Relaxed structures from a DFT study of a Si dangling bond (backed by three Si) near the interface of HfO2 on Si(001)

They can include metastable forms and reference structures, such as a clean host or a free molecule. Learned potentials proposed many of the starting structures, and made any amorphous part.

A reaction's end (ClH4Hf39O90Si104, net moment 1 μB), relaxed in r2SCAN:
238
Lattice="10.8885 0 0 0 10.8885 0 -0.3885 -0.5417 31.6355" pbc="T T T"
O 1.392 9.386 0.195
O 1.188 4.214 0.276
Si 7.649 8.422 0.401
Si 0.18 10.475 0.389
Si 5.366 10.737 0.429
Si 2.39 3.126 0.538
Si 10.869 5.264 0.645
Si 5.783 5.07 0.734
Si 2.429 8.236 0.72
Si 7.383 3.302 0.922
Si 1.218 1.357 1.656
Si 9.342 9.508 1.705
Si 6.54 1.358 1.854
Si 3.953 4.159 1.931
Si 6.69 6.859 1.918
Si 3.944 9.544 1.901
Si 9.304 4.118 1.977
Si 1.144 6.789 1.995
Si 8.032 0.02 3.12
Si 10.729 2.654 3.146
Si 2.546 0.069 3.165
Si 10.637 8.198 3.222
Si 5.225 2.724 3.277
Si 2.583 5.484 3.296
Si 8.045 5.551 3.334
Si 5.29 8.18 3.258
Si 9.361 1.355 4.548
Si 1.192 4.054 4.545
Si 1.165 9.575 4.528
Si 6.679 9.565 4.548
Si 3.877 1.361 4.621
Si 6.63 4.117 4.589
Si 3.915 6.849 4.639
Si 9.39 6.869 4.686
Si 5.293 0.007 5.923
Si 10.703 0.009 5.931
Si 8.004 2.731 5.914
Si 10.757 5.438 5.941
Si 2.52 8.213 5.931
Si 2.533 2.736 5.961
Si 5.269 5.459 5.97
Si 7.993 8.223 5.974
Si 1.17 1.369 7.297
Si 6.642 1.373 7.298
Si 3.903 4.093 7.327
Si 9.369 4.089 7.278
Si 1.205 6.814 7.316
Si 6.637 6.836 7.303
Si 3.914 9.543 7.28
Si 9.359 9.554 7.334
Si 2.553 0.012 8.628
Si 8.014 5.463 8.624
Si 7.989 0.016 8.688
Si 5.276 2.723 8.669
Si 10.714 2.737 8.654
Si 2.556 5.456 8.696
Si 5.255 8.174 8.652
Si 10.712 8.166 8.672
Si 3.887 1.355 10.017
Si 9.365 1.387 10.024
Si 1.18 4.078 10.043
Si 6.661 4.116 9.985
Si 3.937 6.811 10.046
Si 9.355 6.789 10.032
Si 1.216 9.534 9.996
Si 6.602 9.525 10.029
Si -0.131 0.021 11.344
Si 5.224 -0.007 11.388
Si 2.541 2.706 11.403
Si 8.017 2.781 11.354
Si 5.305 5.427 11.385
Si 10.719 5.438 11.413
Si 7.942 8.118 11.369
Si 2.561 8.18 11.374
Si 6.581 1.454 12.631
Si 9.355 9.521 12.592
Si 3.938 4.059 12.732
Si 1.242 6.794 12.732
Si 1.193 1.349 12.801
Si 9.364 4.085 12.802
Si 6.623 6.754 12.815
Si 3.881 9.51 12.796
Si 7.986 0.069 13.812
Si 10.686 8.167 13.962
Si 5.269 2.716 14.138
Si 2.646 5.436 14.104
Si 5.214 8.104 14.149
Si 2.539 -0.01 14.198
Si -0.129 2.748 14.177
Si 7.993 5.39 14.213
Si 6.683 9.611 15.15
Si 9.237 1.339 15.309
Si 9.47 6.78 15.416
Si 1.119 9.434 15.433
Si 1.313 4.108 15.522
Si 3.963 1.318 15.568
Si 6.595 4.036 15.613
Si 3.922 6.742 15.651
Si 8.104 8.349 16.429
Si 10.32 -0.279 16.554
Si 5.551 -0.007 16.75
Si 0.338 5.878 16.724
Si 1.98 7.635 16.668
Si 7.678 2.304 16.798
Si 2.91 2.971 16.897
Si 5.143 5.211 17.109
O 9.171 9.493 17.192
O 6.631 1.117 17.334
O 6.963 7.651 17.313
O 4.03 4.026 17.577
O 10.581 0.427 18.018
H 8.374 2.848 17.99
O 4.999 9.89 17.951
H 2.154 8.072 18.07
O -0.013 5.414 18.231
O 2.355 2.324 18.293
O 5.741 5.754 18.537
Hf 5.978 7.985 19.037
Hf 9.225 10.215 19.301
O 7.724 8.956 19.394
Hf 0.992 1.381 19.454
O 1.669 10.279 19.521
O 3.908 7.871 19.564
Hf 3.672 9.979 19.686
O 10.568 2.82 19.777
O 8.568 6.127 19.832
O 8.076 0.879 19.876
O 4.32 1.043 19.923
O 5.969 2.995 20.017
Hf 10.106 4.838 19.963
Hf 3.933 3.151 20.187
O 10.121 8.721 20.28
Hf 6.827 4.938 20.439
O 2.475 4.536 20.473
O 5.492 9.709 20.601
O 8.498 3.754 20.653
O 10.484 0.357 20.774
Hf 6.236 0.887 20.761
O 6.52 7.116 20.754
O 4.811 5.041 21.039
O 2.081 1.946 21.062
Hf 3.33 6.597 21.121
Hf 8.395 7.831 21.166
Hf 9.204 1.986 21.375
O 0.344 5.25 21.534
Hf 0.855 9.55 21.458
O 1.515 7.616 21.562
O 2.946 10.043 21.615
O 7.638 9.855 21.867
O 7.303 1.921 22.178
O 4.047 2.856 22.223
Hf 1.66 3.784 22.276
O 4.412 7.65 22.315
O 9.134 6.313 22.403
O 6.895 4.906 22.489
O 5.244 0.438 22.628
O -0.225 2.799 22.551
Hf 3.201 0.837 22.727
Hf 5.711 9.08 22.73
O 10.178 8.699 22.823
O 3.029 5.419 22.912
Hf 0.155 6.733 22.99
O 1.069 -0.282 23.246
Hf 5.007 4.508 23.205
O 7.425 7.935 23.247
O 9.225 0.742 23.38
O 2.043 2.225 23.669
Hf 8.628 9.727 23.71
O 0.861 5.009 24.048
Hf 7.836 5.978 24.008
Hf 0.212 1.445 24.071
Hf 6.79 1.464 24.091
O 1.631 7.702 24.325
O 5.954 3.216 24.412
O 6.691 10.331 24.407
O 3.303 -0.29 24.475
O 5.727 5.968 24.5
O 4.983 8.563 24.737
O 9.933 6.618 24.834
Hf 2.612 5.97 24.93
O 3.658 4.22 25.046
O 8.544 4.382 25.201
Hf 1.668 9.542 25.252
O 0.263 2.826 25.528
O 5.145 1.288 25.57
O 8.011 1.493 25.745
O 8.879 9.569 25.694
O 0.737 0.358 25.773
Hf 10.513 4.76 25.769
O 7.651 6.999 25.841
Hf 4.789 10.239 25.88
Hf 5.674 7.226 26.088
Hf 4.417 2.98 26.339
O 1.408 5.621 26.525
O 3.656 6.806 26.468
Hf 9.407 7.714 26.576
O 0.358 8.648 26.73
O 3.064 9.451 26.776
Hf 7.802 3.273 26.853
O 5.937 4.184 26.887
O 6.246 9.186 27.029
Hf 8.02 -0.155 27.281
Hf 0.516 1.789 27.333
O 2.572 2.651 27.295
O 9.78 3.332 27.355
O 9.896 5.93 27.521
O 9.845 0.446 27.823
O 4.489 0.3 27.923
O 7.073 1.679 27.973
Hf 2.306 6.627 28.095
O 6.128 6.728 28.107
O 8.886 8.858 28.203
O 1.445 0.181 28.541
O 7.812 4.328 28.725
O 3.691 5.287 28.651
Hf -0.058 9.675 28.656
O 4.753 2.944 28.795
Hf 3.135 9.888 28.799
Hf 5.854 4.888 28.879
O 0.626 2.947 29.021
O 1.667 8.421 28.994
Hf 2.568 3.593 29.117
Hf 10.096 4.55 29.056
O 6.96 -0.444 29.176
Hf 5.621 1.136 29.249
O 1.216 5.324 29.172
Hf 6.417 8.473 29.164
O 4.442 8.47 29.275
Cl 9.282 2.109 30.366
O 7.502 7.378 30.519
O 10.227 10.128 30.492
O 4.432 -0.011 30.654
O 2.78 2.463 30.755
O 5.358 4.923 30.805
H 8.076 2.427 30.942
O 9.816 5.241 30.908
H 2.691 7.002 31.208
O 6.117 9.067 31.608

A reaction's end (ClH4Hf39O90Si104, net moment 1 μB), relaxed in r2SCAN:
238
Lattice="10.8885 0 0 0 10.8885 0 -0.3885 -0.5417 31.6355" pbc="T T T"
O 1.215 4.214 0.24
O 1.378 9.376 0.2
Si 7.645 8.383 0.39
Si 0.174 10.474 0.401
Si 5.366 10.712 0.43
Si 2.403 3.114 0.523
Si 7.463 3.205 0.636
Si -0.007 5.243 0.648
Si 5.837 5 0.683
Si 2.419 8.223 0.717
Si 1.224 1.349 1.647
Si 9.335 9.485 1.693
Si 6.577 1.363 1.785
Si 3.987 4.134 1.9
Si 9.276 4.068 1.892
Si 6.692 6.807 1.893
Si 3.945 9.518 1.896
Si 1.155 6.764 1.996
Si 8.023 0.004 3.093
Si 10.715 2.645 3.111
Si 2.551 0.052 3.155
Si 5.25 2.685 3.233
Si 5.298 8.143 3.236
Si 10.638 8.173 3.211
Si 2.607 5.454 3.275
Si 8.061 5.5 3.292
Si 9.365 1.332 4.522
Si 1.195 4.031 4.517
Si 6.681 9.54 4.523
Si 1.168 9.554 4.513
Si 3.894 1.347 4.596
Si 6.639 4.084 4.557
Si 3.925 6.822 4.626
Si 9.387 6.829 4.658
Si 5.296 -0.017 5.904
Si 10.705 -0.01 5.914
Si 2.537 2.712 5.937
Si 8.01 2.708 5.894
Si 5.281 5.428 5.949
Si 10.765 5.416 5.921
Si 2.526 8.191 5.914
Si 7.997 8.194 5.949
Si 6.646 1.349 7.28
Si 1.175 1.35 7.28
Si 3.906 4.071 7.307
Si 9.375 4.067 7.26
Si 1.209 6.792 7.3
Si 6.642 6.812 7.286
Si 3.919 9.522 7.265
Si 9.361 9.53 7.314
Si 2.556 -0.007 8.615
Si 10.719 2.717 8.642
Si 8.021 5.442 8.61
Si 5.26 8.151 8.638
Si 7.993 -0.006 8.672
Si 5.28 2.702 8.653
Si 2.562 5.436 8.682
Si 10.717 8.147 8.658
Si 3.891 1.336 10.006
Si 9.368 1.368 10.012
Si 1.184 4.06 10.032
Si 6.664 4.096 9.973
Si 3.94 6.792 10.036
Si 9.359 6.77 10.021
Si 1.219 9.516 9.987
Si 6.605 9.505 10.018
Si -0.128 0.005 11.337
Si 8.02 2.763 11.346
Si 5.228 -0.025 11.38
Si 2.546 2.689 11.394
Si 5.309 5.409 11.377
Si 10.724 5.422 11.405
Si 7.947 8.1 11.359
Si 2.565 8.163 11.367
Si 6.584 1.438 12.629
Si 9.357 9.505 12.587
Si 3.94 4.043 12.728
Si 1.245 6.78 12.729
Si 1.197 1.335 12.795
Si 9.367 4.07 12.796
Si 6.626 6.739 12.809
Si 3.884 9.495 12.793
Si 7.987 0.052 13.813
Si 10.689 8.156 13.961
Si 5.271 2.702 14.139
Si 2.649 5.421 14.102
Si 5.219 8.09 14.146
Si 2.542 -0.022 14.198
Si -0.125 2.734 14.173
Si 7.996 5.377 14.21
Si 6.682 9.599 15.157
Si 9.241 1.326 15.308
Si 9.471 6.771 15.415
Si 1.12 9.424 15.435
Si 1.315 4.096 15.525
Si 3.963 1.308 15.575
Si 6.597 4.027 15.615
Si 3.925 6.729 15.65
Si 8.11 8.343 16.436
Si 10.324 10.603 16.562
Si 0.338 5.869 16.725
Si 1.983 7.624 16.669
Si 5.554 -0.015 16.76
Si 7.682 2.294 16.796
Si 2.913 2.965 16.905
Si 5.146 5.205 17.116
O 9.173 9.488 17.206
O 6.638 1.108 17.34
O 6.975 7.647 17.331
O 4.033 4.02 17.591
O 10.583 0.425 18.029
H 8.38 2.838 17.988
O 5.005 9.89 17.977
H 2.162 8.059 18.073
O -0.02 5.413 18.235
O 2.357 2.326 18.309
O 5.737 5.754 18.548
Hf 5.976 7.988 19.039
Hf 9.219 10.224 19.311
O 7.713 8.969 19.412
Hf 0.989 1.388 19.465
O 1.671 10.288 19.546
O 3.908 7.883 19.588
Hf 3.673 9.988 19.711
O 10.565 2.828 19.795
O 8.069 0.888 19.895
O 8.567 6.14 19.853
O 4.316 1.053 19.953
O 5.962 3.006 20.038
Hf 10.103 4.847 19.969
Hf 3.926 3.162 20.201
O 10.113 8.735 20.297
O 2.472 4.551 20.495
Hf 6.821 4.948 20.456
O 5.484 9.725 20.638
O 8.492 3.765 20.664
O 10.479 0.368 20.785
Hf 6.233 0.896 20.785
O 6.513 7.123 20.763
O 2.076 1.962 21.078
O 4.807 5.054 21.063
Hf 3.334 6.614 21.145
Hf 8.384 7.843 21.178
Hf 9.199 1.998 21.387
O 0.334 5.268 21.545
Hf 0.848 9.567 21.481
O 1.515 7.633 21.584
O 2.936 10.06 21.646
O 7.636 9.874 21.886
O 7.293 1.937 22.199
O 4.046 2.868 22.243
Hf 1.651 3.805 22.29
O 4.414 7.668 22.345
O 9.129 6.331 22.426
O 6.888 4.916 22.514
O -0.238 2.822 22.57
O 5.235 0.447 22.673
Hf 3.19 0.86 22.745
O 10.181 8.714 22.839
Hf 5.71 9.103 22.756
O 3.028 5.433 22.934
Hf 0.151 6.752 23.004
Hf 4.998 4.518 23.228
O 1.049 -0.256 23.277
O 7.42 7.952 23.258
O 9.227 0.755 23.373
O 2.03 2.244 23.68
Hf 8.633 9.746 23.723
Hf 7.834 5.997 24.023
Hf 0.193 1.471 24.086
Hf 6.782 1.47 24.108
O 0.859 5.041 24.062
O 5.933 3.223 24.448
O 1.623 7.74 24.351
O 6.728 10.346 24.433
O 3.249 -0.235 24.528
O 5.718 5.997 24.515
O 4.969 8.623 24.769
O 9.933 6.643 24.857
Hf 2.611 6 24.951
O 3.656 4.25 25.084
O 8.55 4.402 25.212
Hf 1.619 9.565 25.29
O 0.313 2.87 25.53
O 5.153 1.293 25.614
O 8.038 1.496 25.738
O 8.915 9.601 25.719
O 0.598 0.357 25.826
Hf 10.523 4.791 25.794
O 7.645 7.045 25.844
Hf 4.704 10.275 25.936
Hf 5.665 7.259 26.088
Hf 4.45 3.011 26.366
O 1.412 5.659 26.544
O 3.655 6.856 26.476
Hf 9.402 7.706 26.61
O 0.358 8.636 26.769
O 3.009 9.502 26.822
Hf 7.816 3.281 26.851
O 5.965 4.224 26.878
O 6.257 9.253 27.036
Hf 7.898 -0.209 27.224
Hf 0.592 1.861 27.322
O 2.565 2.664 27.307
O 9.798 3.331 27.346
O 9.889 5.935 27.546
O 7.033 1.667 27.926
O 4.479 0.324 27.994
O 9.734 0.585 28.046
Hf 2.325 6.66 28.128
O 6.136 6.776 28.102
O 8.892 8.913 28.196
O 1.402 0.18 28.524
O 3.706 5.303 28.627
O 7.827 4.365 28.689
Hf -0.022 9.629 28.697
O 4.764 2.97 28.755
H 9.476 1.039 28.908
Hf 5.871 4.925 28.872
Hf 3.144 9.951 28.89
O 0.628 2.956 29.035
Hf 2.57 3.626 29.139
Hf 10.066 4.52 29.1
O 1.65 8.447 29.056
O 6.947 -0.432 29.189
O 1.232 5.335 29.174
O 4.383 8.439 29.219
Hf 6.375 8.491 29.217
Hf 5.669 1.195 29.312
Cl 9.053 2.214 30.441
O 7.498 7.359 30.495
O 10.228 10.134 30.496
O 4.398 -0.062 30.641
O 2.8 2.445 30.734
O 5.338 4.957 30.778
O 9.849 5.281 30.919
H 2.675 6.998 31.194
O 6.086 9.015 31.553

A reaction's end (ClH4Hf39O90Si104, net moment 1 μB), relaxed in r2SCAN:
238
Lattice="10.8885 0 0 0 10.8885 0 -0.3885 -0.5417 31.6355" pbc="T T T"
O 6.554 9.673 0.016
O 1.375 9.417 0.17
O 1.188 4.195 0.288
Si 7.665 8.456 0.411
Si 0.178 10.521 0.403
Si 5.431 10.811 0.477
Si 2.406 3.123 0.558
Si -0.008 5.26 0.647
Si 2.433 8.286 0.709
Si 5.859 5.015 0.771
Si 7.479 3.255 1.065
Si 1.239 1.368 1.694
Si 9.358 9.526 1.726
Si 3.984 4.147 1.947
Si 6.708 6.866 1.912
Si 3.967 9.58 1.895
Si 6.541 1.37 2.006
Si 1.164 6.807 1.977
Si 9.376 4.141 2.052
Si 8.054 0.007 3.185
Si 2.564 0.071 3.193
Si 10.771 2.658 3.205
Si 10.654 8.201 3.229
Si 2.602 5.494 3.288
Si 5.298 8.187 3.253
Si 5.199 2.724 3.364
Si 8.057 5.569 3.358
Si 1.179 9.574 4.546
Si 9.384 1.356 4.588
Si 1.228 4.067 4.577
Si 6.639 4.129 4.62
Si 3.928 6.857 4.642
Si 6.687 9.55 4.577
Si 3.865 1.36 4.681
Si 9.404 6.878 4.708
Si 8.017 2.736 5.939
Si 2.534 8.213 5.946
Si 5.302 0.001 5.951
Si 10.723 0.008 5.962
Si 2.537 2.743 6.01
Si 10.773 5.445 5.959
Si 5.277 5.474 5.99
Si 8.003 8.219 6.003
Si 1.174 1.373 7.333
Si 6.652 1.374 7.317
Si 9.382 4.094 7.298
Si 1.218 6.818 7.335
Si 6.647 6.837 7.332
Si 3.924 9.54 7.303
Si 3.92 4.101 7.353
Si 9.37 9.555 7.357
Si 8.024 5.462 8.645
Si 2.563 0.013 8.65
Si 7.999 0.018 8.708
Si 5.29 2.725 8.69
Si 10.716 2.739 8.681
Si 2.566 5.46 8.717
Si 5.263 8.175 8.676
Si 10.723 8.167 8.692
Si 3.897 1.357 10.035
Si 9.37 1.389 10.046
Si 6.672 4.115 10.006
Si 9.364 6.79 10.05
Si 1.225 9.535 10.016
Si 6.611 9.527 10.048
Si 1.188 4.08 10.061
Si 3.945 6.812 10.068
Si -0.123 0.022 11.361
Si 5.232 -0.006 11.404
Si 2.549 2.707 11.419
Si 8.024 2.78 11.376
Si 5.313 5.426 11.402
Si 10.727 5.439 11.43
Si 7.95 8.117 11.384
Si 2.568 8.18 11.392
Si 6.586 1.454 12.648
Si 9.362 9.521 12.605
Si 3.945 4.059 12.747
Si 1.248 6.794 12.747
Si 1.199 1.35 12.815
Si 9.372 4.085 12.818
Si 6.63 6.753 12.83
Si 3.888 9.511 12.81
Si 7.991 0.068 13.823
Si 10.691 8.166 13.974
Si 2.651 5.435 14.117
Si 2.545 -0.01 14.208
Si -0.124 2.748 14.19
Si 5.274 2.714 14.152
Si 7.999 5.388 14.226
Si 5.219 8.103 14.16
Si 6.687 9.61 15.159
Si 9.24 1.34 15.318
Si 9.476 6.778 15.427
Si 1.125 9.433 15.44
Si 1.317 4.106 15.534
Si 3.967 1.317 15.578
Si 6.601 4.033 15.625
Si 3.926 6.742 15.662
Si 8.108 8.346 16.436
Si 10.326 -0.279 16.554
Si 0.344 5.878 16.734
Si 1.984 7.635 16.676
Si 5.553 -0.01 16.757
Si 7.68 2.299 16.811
Si 2.914 2.969 16.905
Si 5.145 5.208 17.114
O 9.178 9.491 17.194
O 6.634 1.111 17.344
O 6.968 7.647 17.32
O 4.03 4.026 17.581
O 10.586 0.429 18.018
H 8.377 2.842 18.002
O 4.996 9.882 17.954
H 2.151 8.074 18.078
O -0.008 5.417 18.241
O 2.364 2.318 18.301
O 5.741 5.751 18.541
Hf 5.971 7.981 19.037
Hf 9.23 10.211 19.294
O 7.719 8.961 19.397
Hf 0.993 1.38 19.456
O 1.663 10.272 19.52
O 3.899 7.855 19.561
Hf 3.663 9.966 19.684
O 10.571 2.82 19.776
O 8.566 6.128 19.828
O 8.08 0.872 19.87
O 4.325 1.026 19.927
O 5.969 2.988 20.005
Hf 10.104 4.836 19.967
Hf 3.941 3.134 20.197
O 10.116 8.716 20.277
Hf 6.821 4.929 20.431
O 2.477 4.522 20.479
O 8.494 3.751 20.647
O 5.479 9.684 20.597
O 10.484 0.354 20.767
Hf 6.241 0.849 20.759
O 6.515 7.111 20.751
O 4.81 5.027 21.044
O 2.086 1.938 21.066
Hf 3.323 6.577 21.116
Hf 8.389 7.823 21.154
Hf 9.198 1.981 21.369
O 0.347 5.251 21.533
Hf 0.851 9.547 21.455
O 1.512 7.614 21.562
O 2.939 10.038 21.614
O 7.602 9.876 21.87
O 7.29 1.915 22.163
O 4.067 2.833 22.235
Hf 1.655 3.779 22.276
O 4.402 7.636 22.305
O 9.132 6.315 22.394
O -0.232 2.803 22.543
O 6.896 4.91 22.48
O 5.238 0.414 22.627
Hf 3.196 0.832 22.728
Hf 5.69 9.065 22.733
O 10.167 8.702 22.82
O 3.037 5.398 22.919
Hf 0.153 6.734 22.987
O 1.056 -0.29 23.246
Hf 5.019 4.491 23.215
O 7.419 7.942 23.236
O 9.229 0.732 23.337
O 2.032 2.219 23.665
Hf 8.614 9.732 23.69
O 0.862 5.01 24.043
Hf 7.825 5.986 23.996
Hf 0.197 1.447 24.062
Hf 6.769 1.466 24.071
O 1.63 7.688 24.327
O 6.029 3.245 24.426
O 6.668 10.331 24.442
O 3.279 -0.3 24.47
O 5.713 5.974 24.486
O 4.957 8.545 24.725
O 9.928 6.63 24.821
Hf 2.622 5.953 24.932
O 3.663 4.194 25.065
O 8.551 4.399 25.17
Hf 1.631 9.537 25.231
O 5.095 1.307 25.511
O 0.243 2.831 25.512
O 8.044 1.502 25.68
O 8.868 9.573 25.673
O 0.707 0.366 25.77
Hf 10.509 4.769 25.752
O 7.638 6.991 25.842
Hf 4.783 10.241 25.849
Hf 5.662 7.221 26.092
Hf 4.38 2.951 26.388
O 1.406 5.609 26.521
O 3.656 6.769 26.492
Hf 9.401 7.727 26.56
O 0.334 8.677 26.714
O 3.045 9.4 26.737
Hf 7.77 3.289 26.781
O 5.903 4.199 26.878
O 6.21 9.152 27.006
Hf 7.998 -0.142 27.223
Hf 0.468 1.795 27.321
O 2.498 2.669 27.308
O 9.755 3.337 27.333
O 9.893 5.95 27.492
O 9.795 0.467 27.844
O 7.003 1.678 27.842
O 4.44 0.298 27.87
Hf 2.283 6.611 28.1
O 6.086 6.728 28.13
O 8.88 8.859 28.197
O 1.411 0.182 28.519
O 4.695 2.939 28.725
O 7.817 4.344 28.661
O 3.662 5.297 28.739
Hf -0.106 9.695 28.682
Hf 3.09 9.879 28.705
Hf 5.841 4.869 28.867
Hf 10.049 4.572 29.022
O 1.625 8.411 28.969
O 6.938 -0.445 29.076
O 0.55 2.928 29.056
Hf 2.516 3.591 29.135
Hf 5.613 1.143 29.214
O 1.176 5.311 29.16
Hf 6.398 8.486 29.152
O 4.433 8.549 29.325
H 9.801 2.629 30.118
O 7.492 7.414 30.523
O 10.21 10.237 30.516
O 4.552 0.113 30.721
Cl 7.606 2.034 30.735
O 2.765 2.46 30.758
O 5.47 4.761 30.816
O 9.781 5.176 30.91
H 2.69 7.053 31.194

A reaction's end (ClH4Hf39O90Si104, net moment 1 μB), relaxed in r2SCAN:
238
Lattice="10.8885 0 0 0 10.8885 0 -0.3885 -0.5417 31.6355" pbc="T T T"
O 1.353 9.38 0.164
O 1.19 4.147 0.26
Si 7.649 8.415 0.39
Si 0.17 10.497 0.416
Si 5.374 10.74 0.431
Si 2.409 3.078 0.553
Si 10.872 5.187 0.658
Si 2.41 8.25 0.711
Si 5.875 4.965 0.78
Si 7.502 3.21 1.086
Si 1.242 1.331 1.702
Si 9.336 9.495 1.711
Si 3.984 4.109 1.936
Si 6.711 6.829 1.906
Si 3.948 9.533 1.9
Si 6.514 1.313 1.952
Si 1.145 6.763 1.967
Si 9.382 4.1 2.089
Si 2.563 0.038 3.201
Si 8.033 -0.027 3.166
Si 10.78 2.614 3.223
Si 5.296 8.147 3.249
Si 10.637 8.164 3.218
Si 5.199 2.677 3.341
Si 2.598 5.458 3.278
Si 8.059 5.545 3.368
Si 1.168 9.537 4.542
Si 9.373 1.314 4.585
Si 1.235 4.035 4.584
Si 6.637 4.089 4.61
Si 3.922 6.821 4.64
Si 6.682 9.516 4.575
Si 3.869 1.327 4.684
Si 9.404 6.853 4.72
Si 8.019 2.703 5.934
Si 2.532 8.18 5.941
Si 5.303 -0.03 5.951
Si 10.714 -0.027 5.959
Si 2.545 2.711 6.014
Si 5.273 5.44 5.983
Si 10.776 5.417 5.96
Si 8.002 8.193 6.006
Si 1.172 1.34 7.329
Si 6.655 1.343 7.319
Si 9.384 4.063 7.296
Si 1.222 6.788 7.338
Si 6.645 6.805 7.329
Si 3.923 9.508 7.302
Si 3.924 4.072 7.358
Si 9.369 9.527 7.364
Si 2.565 -0.016 8.645
Si 8.029 5.436 8.64
Si 8.002 -0.005 8.708
Si 5.295 2.696 8.689
Si 10.718 2.711 8.677
Si 2.572 5.435 8.717
Si 5.265 8.144 8.672
Si 10.727 8.138 8.691
Si 3.899 1.329 10.033
Si 6.677 4.091 10.005
Si 1.228 9.509 10.017
Si 6.612 9.502 10.046
Si 9.372 1.365 10.05
Si 1.191 4.055 10.06
Si 3.949 6.787 10.072
Si 9.369 6.763 10.05
Si -0.119 -0.001 11.356
Si 5.235 -0.027 11.398
Si 2.554 2.683 11.411
Si 8.029 2.76 11.374
Si 5.32 5.402 11.398
Si 10.735 5.418 11.426
Si 7.957 8.094 11.376
Si 2.575 8.156 11.391
Si 6.587 1.435 12.646
Si 9.367 9.498 12.602
Si 3.953 4.032 12.744
Si 1.206 1.329 12.811
Si 9.381 4.066 12.817
Si 6.64 6.731 12.825
Si 1.262 6.767 12.75
Si 3.895 9.491 12.809
Si 7.998 0.05 13.807
Si 10.701 8.146 13.957
Si 5.278 2.692 14.147
Si 2.666 5.41 14.109
Si 2.553 -0.025 14.202
Si -0.112 2.73 14.185
Si 8.009 5.372 14.22
Si 5.231 8.082 14.152
Si 6.694 9.598 15.152
Si 9.242 1.324 15.305
Si 9.49 6.765 15.416
Si 1.129 9.419 15.427
Si 1.331 4.093 15.537
Si 3.972 1.3 15.584
Si 6.606 4.016 15.617
Si 3.939 6.721 15.655
Si 8.129 8.341 16.415
Si 10.339 10.603 16.537
Si 5.568 -0.022 16.75
Si 0.358 5.873 16.72
Si 1.996 7.624 16.657
Si 7.687 2.283 16.794
Si 2.932 2.964 16.907
Si 5.16 5.194 17.107
O 9.191 9.488 17.201
O 7.008 7.641 17.332
O 6.645 1.096 17.356
O 4.052 4.011 17.617
O 10.606 0.427 18.012
H 8.388 2.83 17.984
O 5.021 9.871 17.972
H 2.174 8.074 18.058
O -0.001 5.42 18.239
O 2.388 2.332 18.329
O 5.761 5.747 18.542
Hf 5.982 7.986 19.007
Hf 9.239 10.217 19.277
Hf 0.997 1.383 19.442
O 7.717 8.979 19.411
O 1.674 10.282 19.537
O 3.91 7.861 19.575
Hf 3.675 9.969 19.679
O 10.586 2.83 19.793
O 8.581 6.145 19.843
O 8.092 0.88 19.873
O 4.324 1.035 19.934
O 5.967 2.995 20.007
Hf 10.121 4.85 19.956
Hf 3.937 3.141 20.16
O 10.118 8.732 20.288
Hf 6.821 4.943 20.41
O 2.485 4.537 20.487
O 8.498 3.765 20.629
O 5.477 9.704 20.619
Hf 6.248 0.866 20.742
O 6.517 7.121 20.741
O 10.491 0.367 20.768
O 4.818 5.039 21.05
O 2.087 1.951 21.074
Hf 3.338 6.591 21.116
Hf 8.386 7.83 21.139
Hf 9.208 2 21.355
O 0.353 5.264 21.544
Hf 0.86 9.569 21.457
O 1.522 7.631 21.575
O 2.949 10.053 21.625
O 7.596 9.905 21.888
O 7.291 1.938 22.152
O 4.073 2.849 22.236
Hf 1.664 3.789 22.268
O 4.413 7.643 22.319
O 9.145 6.339 22.406
O 6.903 4.92 22.48
O 5.244 0.444 22.639
O -0.227 2.82 22.552
Hf 3.195 0.857 22.721
Hf 5.688 9.086 22.725
O 10.184 8.723 22.841
O 3.051 5.405 22.933
Hf 0.168 6.756 22.986
Hf 5.029 4.495 23.207
O 7.415 7.954 23.233
O 1.061 -0.259 23.252
O 9.228 0.753 23.347
O 2.037 2.243 23.683
Hf 8.619 9.749 23.681
Hf 6.738 1.46 24.029
Hf 7.831 6.008 23.979
Hf 0.2 1.47 24.065
O 0.877 5.032 24.066
O 1.652 7.707 24.345
O 3.282 -0.287 24.474
O 6.059 3.257 24.46
O 5.719 5.983 24.491
O 6.67 10.341 24.457
O 4.952 8.563 24.737
O 9.946 6.651 24.833
Hf 2.632 5.97 24.935
O 3.681 4.213 25.088
O 8.572 4.416 25.161
Hf 1.642 9.563 25.242
O 5.081 1.317 25.512
O 0.206 2.85 25.542
O 8.027 1.508 25.668
O 8.873 9.596 25.677
O 0.709 0.391 25.784
Hf 10.52 4.807 25.755
O 7.655 7.009 25.835
Hf 4.769 10.252 25.863
Hf 5.684 7.245 26.077
Hf 4.39 2.958 26.39
O 3.681 6.787 26.506
O 1.416 5.659 26.553
Hf 9.411 7.762 26.554
Hf 7.779 3.242 26.686
O 0.347 8.688 26.726
O 3.037 9.443 26.77
O 5.948 4.184 26.919
O 6.222 9.169 27.018
Hf 7.988 -0.165 27.239
Hf 0.451 1.803 27.334
O 2.501 2.683 27.312
O 9.702 3.388 27.385
O 9.888 5.983 27.511
O 9.783 0.493 27.847
O 4.463 0.315 27.89
O 7.014 1.685 27.866
Hf 2.329 6.711 28.094
O 6.123 6.718 28.116
O 8.882 8.892 28.194
O 1.413 0.216 28.524
O 4.681 2.944 28.733
O 3.658 5.319 28.748
Hf -0.1 9.724 28.694
O 7.782 4.298 28.829
Hf 3.108 9.929 28.778
Hf 5.681 4.919 28.868
Hf 10.222 4.649 29.02
O 1.62 8.461 28.99
O 6.92 -0.454 29.102
O 0.552 2.969 29.059
Hf 2.518 3.581 29.142
Hf 5.633 1.146 29.232
O 1.232 5.379 29.193
O 4.367 8.438 29.216
Hf 6.362 8.477 29.175
H 7.813 3.636 29.545
O 7.491 7.382 30.493
O 10.219 10.238 30.52
O 4.462 -0.011 30.629
Cl 7.769 1.951 30.75
O 2.764 2.422 30.735
O 5.498 4.713 30.811
O 9.749 5.04 30.896
H 2.673 7.034 31.185
O 6.104 9.056 31.558
